Relaxed structures from a DFT study of interstitial Cu at the coherent twin boundary on (111) in Ge (Fd-3m)

They can include metastable forms, forms that only their symmetry keeps from distorting, and reference structures, such as a clean host or a free molecule. Many lattices were held, and may come from another functional. Learned potentials proposed many of the starting structures, and made any amorphous part.

A periodic cell with the fault and a point defect at one site (1 Cu and 240 Ge atoms, charge +1), relaxed in r2SCAN:
241
Lattice="12.0491 -6.9566 0 0 13.9131 0 0 0 32.8123" pbc="T T T"
Ge 6.026 -3.478 2.438
Ge 10.041 -3.477 2.439
Ge 0 0 2.439
Ge 4.017 0.001 2.44
Ge 8.034 0.001 2.438
Ge 12.047 0.001 2.437
Ge 2.009 3.48 2.439
Ge 6.03 3.481 2.434
Ge 10.042 3.48 2.438
Ge 4.017 6.956 2.438
Ge 8.032 6.96 2.438
Ge 2.01 10.43 2.435
Ge 4.023 2.324 3.247
Ge 2.009 12.749 3.247
Ge 8.034 -4.635 3.257
Ge 6.027 -1.159 3.252
Ge 10.041 -1.159 3.257
Ge 0.001 2.32 3.253
Ge 8.037 2.32 3.253
Ge 2.007 5.8 3.252
Ge 6.026 5.799 3.253
Ge 10.039 5.799 3.251
Ge 0.001 9.276 3.253
Ge 4.019 9.274 3.253
Ge 8.033 -4.634 5.712
Ge 12.042 -4.634 5.71
Ge 6.028 -1.161 5.706
Ge 10.038 -1.161 5.712
Ge 4.037 2.327 5.702
Ge 8.04 2.319 5.708
Ge 2.001 5.802 5.706
Ge 6.026 5.799 5.709
Ge 10.033 5.8 5.706
Ge -0.001 9.272 5.709
Ge 4.02 9.268 5.708
Ge 2.011 12.732 5.702
Ge 8.031 -2.317 6.539
Ge 2.024 1.151 6.465
Ge 6.036 1.157 6.526
Ge 10.044 1.157 6.534
Ge -0.001 4.641 6.535
Ge 4.012 4.648 6.523
Ge 8.031 4.637 6.533
Ge 12.039 4.638 6.523
Ge 2.009 8.119 6.533
Ge 6.029 8.115 6.534
Ge 10.039 8.116 6.535
Ge 4.025 11.587 6.525
Ge 1.957 1.189 8.933
Ge 10.021 -5.785 9.012
Ge 8.016 -2.309 9.019
Ge 12.028 -2.308 9.012
Ge 6.039 1.167 9.004
Ge 10.039 1.157 9.011
Ge 8.019 4.639 9.011
Ge 11.97 4.624 9.001
Ge 3.989 4.712 9.001
Ge 2 8.128 9.011
Ge 6.026 8.118 9.011
Ge 4.017 11.578 9.003
Ge 8.019 -4.627 9.846
Ge 12.022 -4.623 9.839
Ge 10.023 -1.155 9.847
Ge 6.003 -1.148 9.849
Ge 8.041 2.323 9.838
Ge 12.04 2.314 9.846
Ge 4.056 2.396 9.794
Ge 6.022 5.805 9.846
Ge 4.016 9.264 9.839
Ge 1.96 12.678 9.793
Ge 1.971 5.817 9.854
Ge 10.004 5.818 9.854
Cu 3.02 0.573 11.061
Ge 8.043 -4.64 12.301
Ge 6.043 -1.17 12.309
Ge 10.048 -1.167 12.301
Ge 0.011 2.312 12.298
Ge 8.063 2.301 12.292
Ge 12.046 2.313 12.301
Ge 2.003 5.81 12.308
Ge 6.028 5.802 12.301
Ge 10.026 5.795 12.308
Ge 4.047 9.257 12.292
Ge 4.053 2.395 12.354
Ge 1.96 12.683 12.354
Ge 6.038 -3.487 13.131
Ge 10.049 -3.484 13.125
Ge 8.046 -0.009 13.131
Ge 12.043 0 13.132
Ge 1.997 3.497 13.139
Ge 6.095 3.492 13.14
Ge 10.05 3.479 13.13
Ge 4.019 6.947 13.131
Ge 8.029 6.961 13.132
Ge 12.026 6.954 13.139
Ge 2.03 10.364 13.14
Ge 4.058 -0.025 13.207
Ge 6.027 -3.478 15.588
Ge 10.042 -3.48 15.585
Ge 8.033 -0.003 15.588
Ge 12.044 0.002 15.589
Ge 2.002 3.49 15.597
Ge 6.028 3.481 15.598
Ge 10.038 3.477 15.588
Ge 4.015 6.958 15.588
Ge 8.027 6.959 15.589
Ge 12.035 6.955 15.597
Ge 2.007 10.43 15.598
Ge 3.996 0.011 15.656
Ge 8.034 -2.321 16.406
Ge 12.041 -2.314 16.412
Ge 1.979 1.175 16.421
Ge 6.032 1.163 16.414
Ge 10.037 1.16 16.409
Ge 4.015 4.641 16.407
Ge 8.035 4.642 16.411
Ge 12.045 4.635 16.408
Ge 2.004 8.11 16.411
Ge 6.02 8.117 16.409
Ge 10.031 8.119 16.412
Ge 4.016 11.584 16.414
Ge 10.039 -5.797 18.869
Ge 8.035 -2.32 18.865
Ge 12.048 -2.318 18.869
Ge 2.003 1.162 18.877
Ge 6.027 1.159 18.872
Ge 10.041 1.159 18.867
Ge 4.018 4.638 18.866
Ge 8.034 4.638 18.869
Ge 2.008 8.114 18.869
Ge 6.024 8.116 18.867
Ge 0.001 11.593 18.866
Ge 4.017 11.592 18.872
Ge 12.043 -4.636 19.687
Ge 6.026 -1.162 19.682
Ge 10.039 -1.159 19.683
Ge 4.016 2.319 19.682
Ge 8.034 2.32 19.684
Ge 2.008 5.795 19.682
Ge 6.025 5.797 19.682
Ge 10.042 5.797 19.683
Ge -0.001 9.274 19.682
Ge 4.016 9.272 19.684
Ge 8.031 9.275 19.683
Ge 2.007 12.752 19.682
Ge 8.034 -4.638 22.137
Ge 2.011 -1.16 22.137
Ge 6.028 -1.16 22.137
Ge 10.042 -1.159 22.138
Ge 0 2.32 22.14
Ge 4.019 2.319 22.137
Ge 8.035 2.319 22.138
Ge 2.011 5.796 22.137
Ge 6.027 5.797 22.137
Ge 10.044 5.797 22.137
Ge 0.002 9.275 22.137
Ge 4.018 9.275 22.138
Ge 6.026 -3.479 22.956
Ge 10.041 -3.478 22.958
Ge 0.002 0 22.956
Ge 4.018 -0.001 22.955
Ge 8.034 0 22.957
Ge 2.009 3.477 22.956
Ge 6.026 3.478 22.955
Ge 10.043 3.478 22.956
Ge 0.002 6.956 22.955
Ge 4.018 6.955 22.956
Ge 8.034 6.956 22.955
Ge 2.009 10.434 22.956
Ge 6.026 -3.479 25.433
Ge 10.042 -3.478 25.435
Ge 0.002 0 25.433
Ge 4.019 0 25.433
Ge 8.035 0 25.434
Ge 2.01 3.478 25.434
Ge 6.026 3.478 25.433
Ge 10.043 3.478 25.434
Ge 0.002 6.956 25.432
Ge 4.018 6.956 25.434
Ge 8.035 6.956 25.433
Ge 2.01 10.435 25.433
Ge 8.035 -4.638 26.252
Ge 2.011 -1.159 26.252
Ge 6.028 -1.159 26.252
Ge 10.044 -1.159 26.252
Ge 0.003 2.319 26.252
Ge 4.02 2.319 26.252
Ge 8.035 2.32 26.252
Ge 2.011 5.797 26.251
Ge 6.028 5.797 26.252
Ge 10.044 5.798 26.251
Ge 0.003 9.275 26.252
Ge 4.019 9.276 26.252
Ge 8.034 -4.638 28.707
Ge 2.01 -1.159 28.706
Ge 6.026 -1.16 28.706
Ge 10.042 -1.159 28.707
Ge 0.001 2.319 28.706
Ge 4.018 2.318 28.706
Ge 8.034 2.319 28.706
Ge 2.009 5.796 28.706
Ge 6.026 5.797 28.706
Ge 10.043 5.797 28.706
Ge 0.001 9.275 28.706
Ge 4.017 9.275 28.706
Ge 10.043 -5.797 29.521
Ge 4.019 -2.318 29.521
Ge 8.035 -2.319 29.521
Ge 2.01 1.16 29.521
Ge 6.027 1.16 29.521
Ge 10.043 1.16 29.52
Ge 0.002 4.638 29.521
Ge 4.018 4.638 29.52
Ge 8.036 4.639 29.52
Ge 2.01 8.115 29.52
Ge 6.026 8.116 29.52
Ge 0.003 11.595 29.52
Ge 10.042 -5.797 31.978
Ge 4.018 -2.318 31.978
Ge 8.034 -2.319 31.978
Ge 2.009 1.16 31.978
Ge 6.026 1.16 31.978
Ge 10.042 1.16 31.977
Ge 0.001 4.638 31.978
Ge 4.018 4.638 31.977
Ge 8.035 4.639 31.977
Ge 2.009 8.115 31.977
Ge 6.025 8.117 31.977
Ge 0.002 11.595 31.977
Ge 6.027 -3.478 32.793
Ge 10.043 -3.478 32.793
Ge 0.002 0.001 32.793
Ge 4.018 0.001 32.794
Ge 8.035 0.001 32.793
Ge 2.01 3.479 32.794
Ge 6.028 3.48 32.79
Ge 10.043 3.479 32.793
Ge 0.001 6.957 32.792
Ge 4.018 6.957 32.793
Ge 8.034 6.958 32.793
Ge 2.01 10.434 32.791
